Relaxed structures: P-3m1 SnS2(0001) on P-3m1 HfSe2(0001)

1 cell of SnS2(0001) on 1 of HfSe2(0001), with [2-1-10] along [11-20]; the film is strained by +2.5% and +2.5% in the plane and −2.1% along its normal. The learned potential PET-MAD placed the film on the substrate, for up to three pairs of terminations. DFT then relaxed up to 6 Å on each side of the interface, with the rest of the substrate held and the rest of the film rigid, and the same atoms of each slab alone.

The interface (4 Hf, 8 S, 8 Se and 4 Sn atoms), relaxed in r2SCAN+rVV10:
24
Lattice="3.7548 0 0 -1.8774 3.2517 0 0 0 60.48" pbc="T T F"
Se 1.875 1.083 7.651
Hf 1.873 3.245 9.205
Se -0.002 2.17 10.756
Se 1.877 1.084 13.863
Hf 0 0 15.418
Se 0 2.168 16.973
Se 1.877 1.084 20.053
Hf 0 0 21.608
Se 0 2.168 23.163
Se 2.036 0.973 26.309
Hf -1.718 3.14 27.868
Se 0.16 2.056 29.426
S 2.091 0.95 32.505
Sn 0.215 2.033 33.936
S -1.662 3.116 35.364
S 0.238 2.01 38.383
Sn -1.639 3.094 39.816
S 2.116 0.926 41.248
S 0.238 2.01 44.184
Sn -1.639 3.094 45.617
S 2.116 0.926 47.049
S 0.236 2.013 49.997
Sn -1.639 3.097 51.429
S 2.115 0.929 52.861

The strained slab of P-3m1 SnS2(0001) alone (8 S and 4 Sn atoms), relaxed in r2SCAN+rVV10:
12
Lattice="3.7548 0 0 -1.8774 3.2517 0 0 0 33.6" pbc="T T F"
S 2.127 0.91 6.633
Sn 0.251 1.995 8.063
S -1.626 3.077 9.497
S 0.248 2 12.489
Sn -1.629 3.083 13.922
S 2.125 0.916 15.354
S 0.248 2 18.291
Sn -1.629 3.083 19.723
S 2.125 0.916 21.155
S 0.246 2.002 24.103
Sn -1.63 3.086 25.535
S 2.125 0.919 26.967
